Relaxed structures: R3m InGaZnO4(11-20) on R-3m Bi2Te2Se(0001)

2 cells of InGaZnO4(11-20) on 6 of Bi2Te2Se(0001), with [1-10-1] along [1-210]; the film is strained by +0.6% and −2.6% in the plane and +1.3% along its normal. The learned potential PET-MAD placed the film on the substrate, for up to three pairs of terminations. DFT then relaxed up to 6 Å on each side of the interface, with the rest of the substrate held and the rest of the film rigid, and the same atoms of each slab alone.

The interface (36 Bi, 22 Ga, 22 In, 88 O, 18 Se, 36 Te and 22 Zn atoms), relaxed in r2SCAN+rVV10:
244
Lattice="-8.6126 0 0 2.1532 -11.1881 0 0 0 60.48" pbc="T T F"
Te -6.451 -11.184 6.548
Te -2.145 -11.184 6.548
Te -4.298 -7.454 6.548
Te 0.008 -7.454 6.548
Te -6.451 -3.725 6.548
Te -2.145 -3.725 6.548
Bi -4.3 -9.94 8.303
Bi 0.006 -9.94 8.303
Bi -6.453 -6.211 8.303
Bi -2.147 -6.211 8.303
Bi -4.3 -2.481 8.303
Bi 0.006 -2.481 8.303
Se -6.455 -8.699 10.153
Se -2.148 -8.699 10.153
Se -4.302 -4.969 10.153
Se 0.005 -4.969 10.153
Se -6.455 -1.24 10.153
Se -2.148 -1.24 10.153
Bi -4.306 -7.459 11.99
Bi 0 -7.459 11.99
Bi -6.46 -3.729 11.99
Bi -2.153 -3.729 11.99
Bi -4.306 0 11.99
Bi 0 0 11.99
Te -4.306 -9.945 13.749
Te 0 -9.945 13.749
Te -6.46 -6.216 13.749
Te -2.153 -6.216 13.749
Te -4.306 -2.486 13.749
Te 0 -2.486 13.749
Te -6.46 -8.702 16.853
Te -2.153 -8.702 16.853
Te -4.306 -4.973 16.853
Te 0 -4.973 16.853
Te -6.459 -1.243 16.853
Te -2.153 -1.243 16.853
Bi -4.306 -7.459 18.612
Bi 0 -7.459 18.612
Bi -6.46 -3.729 18.612
Bi -2.153 -3.729 18.612
Bi -4.306 0 18.612
Bi 0 0 18.612
Se -4.306 -9.945 20.458
Se 0 -9.945 20.458
Se -6.46 -6.216 20.458
Se -2.153 -6.216 20.458
Se -4.306 -2.486 20.458
Se 0 -2.486 20.458
Bi -6.46 -8.702 22.305
Bi -2.153 -8.702 22.305
Bi -4.306 -4.973 22.305
Bi 0 -4.973 22.305
Bi -6.459 -1.243 22.305
Bi -2.153 -1.243 22.305
Te -4.306 -7.459 24.064
Te 0 -7.459 24.064
Te -6.46 -3.729 24.064
Te -2.153 -3.729 24.064
Te -4.306 0 24.064
Te 0 0 24.064
Te -4.306 -9.945 27.168
Te 0 -9.945 27.168
Te -6.46 -6.216 27.168
Te -2.153 -6.216 27.168
Te -4.306 -2.486 27.168
Te 0 -2.486 27.168
Bi -6.46 -8.702 28.927
Bi -2.153 -8.702 28.927
Bi -4.306 -4.973 28.927
Bi 0 -4.973 28.927
Bi -6.459 -1.243 28.927
Bi -2.153 -1.243 28.927
Se -4.303 -0.004 30.732
Se 0.006 -7.475 30.797
Se -4.29 -7.415 30.776
Se -6.468 -3.74 30.782
Se -2.149 -3.728 30.753
Se -0.024 -0.02 30.771
Bi -4.372 -9.934 32.509
Bi 0.03 -9.953 32.565
Bi -2.195 -6.158 32.65
Bi -4.295 -2.486 32.612
Bi -6.478 -6.169 32.664
Bi -0.051 -2.546 32.697
Te -6.461 -8.752 34.327
Te -2.186 -8.707 34.25
Te -6.466 -1.203 34.261
Te -4.31 -4.928 34.42
Te -2.165 -1.243 34.425
Te 0.01 -4.996 34.476
O -7.022 -7.244 37.038
O -3.474 -6.469 37.018
O -8.124 -1.698 37.044
O -4.542 -0.863 37.027
O -0.754 -9.62 37.138
O -1.895 -4.023 37.07
O -5.678 -3.26 37.145
O -4.615 -8.85 37.173
In -2.356 -8.268 37.231
In -3.437 -2.643 37.225
Ga -6.293 -1.495 37.25
Zn 1.007 -9.041 37.344
Ga -5.203 -7.087 37.304
Zn -0.108 -3.478 37.304
In -1.432 -10.971 38.707
O 1.937 -10.091 38.684
O -1.18 -7.03 38.668
Zn 0.723 -6.471 38.702
In -2.534 -5.372 38.697
O 0.848 -4.486 38.666
O -2.246 -1.451 38.688
Zn -0.344 -0.897 38.695
Ga -4.742 -9.779 38.784
Ga -5.826 -4.165 38.771
O -6.574 -0.45 38.833
O -5.49 -6.022 38.857
O -2.849 -9.399 38.977
O -3.93 -3.791 38.97
O -0.569 -9.869 40.446
O 1.387 -7.312 40.406
O -3.363 -6.561 40.426
O -1.648 -4.282 40.432
O -6.096 -3.252 40.45
O 0.314 -1.719 40.414
O -4.442 -0.965 40.428
Zn 1.295 -9.304 40.455
O -5.014 -8.842 40.454
In -1.915 -8.175 40.461
Ga -5.262 -6.956 40.476
Zn 0.217 -3.708 40.451
In -2.992 -2.582 40.462
Ga -6.338 -1.362 40.467
In -1.451 -10.995 42.112
O -6.639 -10.14 42.112
Ga -4.725 -9.747 42.114
O -2.842 -9.327 42.112
O -1.143 -7.056 42.112
Zn 0.748 -6.519 42.112
O -5.458 -6.033 42.115
In -2.528 -5.401 42.112
O -7.715 -4.546 42.112
Ga -5.801 -4.153 42.114
O -3.919 -3.733 42.112
O -2.22 -1.462 42.112
Zn -0.329 -0.925 42.112
O -6.535 -0.439 42.115
O -0.605 -9.853 43.788
Zn 1.286 -9.316 43.788
O -4.92 -8.83 43.791
In -1.989 -8.198 43.788
O -7.177 -7.343 43.788
Ga -5.263 -6.95 43.79
O -3.38 -6.53 43.788
O -1.682 -4.259 43.788
Zn 0.209 -3.722 43.788
O -5.996 -3.236 43.791
In -3.066 -2.604 43.788
O -8.253 -1.749 43.788
Ga -6.34 -1.356 43.79
O -4.457 -0.936 43.788
In -1.451 -10.995 45.464
O -6.639 -10.14 45.464
Ga -4.725 -9.747 45.466
O -2.842 -9.327 45.464
O -1.143 -7.056 45.463
Zn 0.748 -6.519 45.464
O -5.458 -6.033 45.466
In -2.528 -5.401 45.464
O -7.715 -4.546 45.464
Ga -5.801 -4.153 45.466
O -3.919 -3.733 45.464
O -2.22 -1.462 45.463
Zn -0.329 -0.925 45.464
O -6.535 -0.439 45.466
O -0.605 -9.853 47.139
Zn 1.286 -9.316 47.14
O -4.92 -8.83 47.142
In -1.989 -8.198 47.14
O -7.177 -7.343 47.14
Ga -5.263 -6.95 47.142
O -3.38 -6.53 47.14
O -1.682 -4.259 47.139
Zn 0.209 -3.722 47.14
O -5.996 -3.236 47.142
In -3.066 -2.604 47.14
O -8.253 -1.749 47.14
Ga -6.34 -1.356 47.142
O -4.457 -0.936 47.14
In -1.451 -10.995 48.816
O -6.639 -10.14 48.816
Ga -4.725 -9.747 48.818
O -2.842 -9.327 48.816
O -1.143 -7.056 48.815
Zn 0.748 -6.519 48.816
O -5.458 -6.033 48.818
In -2.528 -5.401 48.816
O -7.715 -4.546 48.816
Ga -5.801 -4.153 48.818
O -3.919 -3.733 48.816
O -2.22 -1.462 48.815
Zn -0.329 -0.925 48.816
O -6.535 -0.439 48.818
O -0.565 -9.869 50.491
Zn 1.303 -9.301 50.475
O -5.03 -8.847 50.48
In -1.912 -8.176 50.465
O 1.382 -7.308 50.523
Ga -5.262 -6.957 50.461
O -3.363 -6.566 50.502
O -1.642 -4.275 50.491
Zn 0.226 -3.707 50.475
O -6.106 -3.253 50.48
In -2.988 -2.582 50.465
O 0.306 -1.714 50.523
Ga -6.339 -1.363 50.461
O -4.439 -0.972 50.502
O -2.855 -9.412 51.925
O -3.932 -3.818 51.925
O -5.493 -6.043 52.092
O -6.57 -0.449 52.092
In -1.456 -10.97 52.243
Ga -4.749 -9.779 52.156
O -1.172 -7.02 52.244
Zn 0.749 -6.478 52.249
In -2.533 -5.375 52.243
Ga -5.826 -4.185 52.156
O -2.249 -1.426 52.244
Zn -0.328 -0.884 52.249
O 1.926 -10.081 52.267
O 0.849 -4.487 52.267
Zn 0.95 -9.028 53.576
Zn -0.127 -3.434 53.576
In -2.384 -8.254 53.675
Ga -5.203 -7.113 53.662
In -3.461 -2.66 53.675
Ga -6.279 -1.519 53.662
O -0.817 -9.587 53.836
O -4.574 -8.874 53.778
O -1.893 -3.993 53.836
O -5.651 -3.28 53.778
O -7.012 -7.286 53.909
O -3.471 -6.48 53.94
O -8.089 -1.692 53.909
O -4.548 -0.886 53.94

The strained slab of R3m InGaZnO4(11-20) alone (22 Ga, 22 In, 88 O and 22 Zn atoms), relaxed in r2SCAN+rVV10:
154
Lattice="-8.6126 0 0 2.1532 -11.1881 0 0 0 30.24" pbc="T T F"
O -0.819 -9.588 6.748
O -7.015 -7.284 6.677
O -3.474 -6.478 6.655
O -1.896 -3.994 6.749
O -8.091 -1.69 6.677
O -4.55 -0.883 6.655
O -4.586 -8.865 6.817
O -5.663 -3.271 6.817
In -2.386 -8.257 6.915
Ga -5.206 -7.108 6.926
In -3.463 -2.662 6.915
Ga -6.282 -1.514 6.926
Zn 0.948 -9.03 7.01
Zn -0.129 -3.436 7.01
In -1.455 -10.97 8.347
O 1.923 -10.085 8.321
O -1.176 -7.028 8.336
Zn 0.737 -6.482 8.337
In -2.532 -5.376 8.347
O 0.846 -4.491 8.321
O -2.253 -1.434 8.336
Zn -0.34 -0.888 8.337
Ga -4.752 -9.777 8.433
Ga -5.829 -4.184 8.433
O -5.495 -6.04 8.495
O -6.571 -0.446 8.496
O -2.858 -9.405 8.658
O -3.934 -3.811 8.658
O -0.569 -9.875 10.092
Zn 1.294 -9.304 10.109
O -5.029 -8.848 10.108
In -1.91 -8.176 10.122
O 1.383 -7.311 10.062
Ga -5.265 -6.958 10.125
O -3.367 -6.566 10.081
O -1.646 -4.281 10.092
Zn 0.218 -3.71 10.109
O -6.106 -3.253 10.108
In -2.987 -2.582 10.122
O 0.307 -1.717 10.062
Ga -6.341 -1.364 10.125
O -4.443 -0.971 10.081
In -1.453 -10.996 11.768
O -6.641 -10.141 11.768
Ga -4.727 -9.748 11.77
O -2.844 -9.328 11.768
O -1.146 -7.057 11.768
Zn 0.745 -6.521 11.768
O -5.46 -6.034 11.771
In -2.53 -5.402 11.768
O -7.717 -4.547 11.768
Ga -5.804 -4.154 11.77
O -3.921 -3.734 11.768
O -2.222 -1.463 11.768
Zn -0.331 -0.927 11.768
O -6.537 -0.44 11.771
O -0.607 -9.854 13.443
Zn 1.284 -9.318 13.444
O -4.922 -8.831 13.446
In -1.991 -8.199 13.444
O -7.179 -7.344 13.444
Ga -5.265 -6.951 13.446
O -3.382 -6.531 13.444
O -1.684 -4.26 13.443
Zn 0.207 -3.724 13.444
O -5.998 -3.237 13.446
In -3.068 -2.605 13.444
O -8.256 -1.75 13.444
Ga -6.342 -1.357 13.446
O -4.459 -0.937 13.444
In -1.453 -10.996 15.12
O -6.641 -10.141 15.12
Ga -4.727 -9.748 15.122
O -2.844 -9.328 15.12
O -1.146 -7.057 15.119
Zn 0.745 -6.521 15.12
O -5.46 -6.034 15.122
In -2.53 -5.402 15.12
O -7.717 -4.547 15.12
Ga -5.804 -4.154 15.122
O -3.921 -3.734 15.12
O -2.222 -1.463 15.119
Zn -0.331 -0.927 15.12
O -6.537 -0.44 15.122
O -0.607 -9.854 16.795
Zn 1.284 -9.318 16.796
O -4.922 -8.831 16.798
In -1.991 -8.199 16.796
O -7.179 -7.344 16.796
Ga -5.265 -6.951 16.798
O -3.382 -6.531 16.796
O -1.684 -4.26 16.795
Zn 0.207 -3.724 16.796
O -5.998 -3.237 16.798
In -3.068 -2.605 16.796
O -8.256 -1.75 16.796
Ga -6.342 -1.357 16.798
O -4.459 -0.937 16.796
In -1.453 -10.996 18.471
O -6.641 -10.141 18.471
Ga -4.727 -9.748 18.474
O -2.844 -9.328 18.471
O -1.146 -7.057 18.471
Zn 0.745 -6.521 18.471
O -5.46 -6.034 18.474
In -2.53 -5.402 18.471
O -7.717 -4.547 18.471
Ga -5.804 -4.154 18.474
O -3.921 -3.734 18.471
O -2.222 -1.463 18.471
Zn -0.331 -0.927 18.471
O -6.537 -0.44 18.474
O -0.567 -9.87 20.147
Zn 1.301 -9.302 20.131
O -5.032 -8.849 20.136
In -1.914 -8.177 20.12
Ga -5.264 -6.959 20.117
O -1.644 -4.276 20.147
Zn 0.224 -3.708 20.131
O -6.109 -3.255 20.136
In -2.991 -2.583 20.12
Ga -6.341 -1.365 20.117
O 1.38 -7.309 20.178
O -3.365 -6.567 20.158
O 0.303 -1.715 20.178
O -4.442 -0.973 20.158
O -2.857 -9.413 21.581
O -3.934 -3.819 21.581
O -5.495 -6.044 21.748
O -6.572 -0.45 21.748
Ga -4.751 -9.781 21.812
Ga -5.828 -4.186 21.812
In -1.458 -10.971 21.898
O 1.924 -10.082 21.923
O -1.174 -7.021 21.9
Zn 0.746 -6.48 21.904
In -2.535 -5.377 21.898
O 0.847 -4.488 21.923
O -2.251 -1.427 21.9
Zn -0.33 -0.886 21.904
Zn 0.947 -9.03 23.232
Zn -0.129 -3.435 23.232
In -2.387 -8.255 23.331
Ga -5.205 -7.115 23.318
In -3.463 -2.661 23.331
Ga -6.281 -1.521 23.318
O -4.576 -8.875 23.434
O -5.653 -3.281 23.434
O -0.819 -9.588 23.492
O -1.896 -3.994 23.492
O -7.014 -7.287 23.564
O -3.474 -6.481 23.596
O -8.091 -1.693 23.564
O -4.55 -0.887 23.596
